Relaxed surfaces of MgTaN2 (I41/amd)

Miller indices refer to the conventional cell with roughly a = 4.3 Å, c = 8.9 Å. A slab's termination, or an adsorbate's site, needn't be the most stable one. Unless it was free, the lattice is the bulk crystal's, which may come from another functional.

A (301) slab (16 Mg, 32 N and 16 Ta atoms), relaxed in r2SCAN:
64
Lattice="4.2872 0 0 -2.1436 13.4399 0 0 0 25.8376" pbc="T T F"
Mg 1.072 1.403 7.373
N 3.215 1.381 7.456
N 1.072 3.454 7.745
Ta 3.215 3.39 8.009
N 3.215 5.518 8.056
Ta 1.072 5.496 8.343
N 1.072 7.557 8.544
Mg -1.072 7.727 8.47
Mg 1.072 9.786 8.742
N -1.072 9.854 8.811
N 1.072 11.939 9.115
Ta -1.072 11.896 9.323
Ta 3.215 0.588 9.408
N 1.072 0.696 9.406
N 3.215 2.974 9.884
Mg 1.072 2.893 9.976
N 1.072 5.176 10.255
Mg 3.215 5.193 10.375
N -1.072 7.32 10.635
Ta 1.072 7.422 10.691
Ta -1.072 9.505 10.993
N 1.072 9.532 10.963
N -1.072 11.73 11.27
Mg 1.072 11.657 11.314
N 3.215 0.374 11.536
Mg 1.072 0.439 11.623
N 1.072 2.57 12.047
Ta 3.215 2.523 12.157
N 3.215 4.773 12.43
Ta 1.072 4.769 12.508
Mg -1.072 6.948 12.736
N 1.072 7.001 12.717
N -1.072 9.096 13.121
Mg 1.072 9.148 13.102
Ta -1.072 11.328 13.329
N 1.072 11.323 13.408
Ta 3.215 0.134 13.681
N 1.072 0.087 13.791
Mg 1.072 2.217 14.215
N 3.215 2.282 14.302
Mg 3.215 4.439 14.524
N 1.072 4.366 14.568
Ta 1.072 6.591 14.845
N 3.215 6.565 14.874
Ta -1.072 8.675 15.147
N 1.072 8.777 15.203
Mg 1.072 10.903 15.462
N -1.072 10.921 15.583
Mg -1.072 13.203 15.861
N 1.072 13.122 15.954
N 1.072 1.961 16.431
Ta 3.215 2.068 16.43
Ta 1.072 4.2 16.515
N 3.215 4.158 16.723
N 1.072 6.243 17.027
Mg 3.215 6.31 17.095
N -1.072 8.54 17.293
Mg 1.072 8.369 17.367
Ta -1.072 10.601 17.495
N 1.072 10.579 17.782
Ta 1.072 12.707 17.829
N -1.072 12.642 18.093
N 3.215 1.275 18.381
Mg 1.072 1.254 18.465

A (301) slab (16 Mg, 32 N and 16 Ta atoms), relaxed in r2SCAN:
64
Lattice="4.2872 0 0 -2.1436 13.4399 0 0 0 25.8336" pbc="T T F"
N 3.215 5.746 7.318
Ta 1.072 5.907 7.557
N 1.072 7.835 7.73
Mg -1.072 7.888 7.717
Mg 1.072 9.888 8.119
N -1.072 9.994 8.17
N 1.072 12.093 8.436
Ta -1.072 11.944 8.663
N 1.072 0.664 8.766
Ta 3.216 0.743 9.02
Mg 1.072 2.854 9.142
N 3.216 2.761 9.156
Mg 3.215 4.969 9.34
N 1.072 5.036 9.431
N -1.072 7.319 9.889
Ta 1.072 7.304 9.914
N 1.072 9.499 10.3
Ta -1.072 9.424 10.365
N -1.072 11.676 10.588
Mg 1.072 11.6 10.674
N 3.215 0.366 10.932
Mg 1.072 0.426 11.026
N 1.072 2.559 11.313
Ta 3.216 2.57 11.374
Ta 1.071 4.794 11.545
N 3.216 4.773 11.579
Mg -1.072 6.891 12.042
N 1.072 6.89 12.081
N -1.072 9.036 12.381
Mg 1.072 9.067 12.398
N 1.072 11.3 12.748
Ta -1.071 11.293 12.764
N 1.072 0.089 13.086
Ta 3.215 0.096 13.07
Mg 1.072 2.321 13.435
N 3.216 2.352 13.452
N 1.072 4.499 13.753
Mg 3.215 4.498 13.792
Ta 1.072 6.595 14.289
N 3.215 6.616 14.255
Ta -1.072 8.818 14.46
N 1.072 8.829 14.52
Mg 1.072 10.963 14.807
N -1.072 11.022 14.902
Mg -1.072 13.229 15.16
N 1.072 13.153 15.245
N 1.072 1.89 15.533
Ta 3.215 1.965 15.469
Ta 1.072 4.085 15.919
N 3.215 4.07 15.945
N 1.072 6.352 16.403
Mg 3.215 6.419 16.494
Mg 1.072 8.535 16.692
N -1.072 8.627 16.678
Ta -1.072 10.645 16.813
N 1.072 10.724 17.068
Ta 1.072 12.884 17.17
N -1.072 12.736 17.398
N 3.215 1.395 17.663
Mg 1.072 1.501 17.715
Mg 3.215 3.5 18.116
N 1.072 3.553 18.104
Ta 1.072 5.482 18.277
N 3.215 5.642 18.516
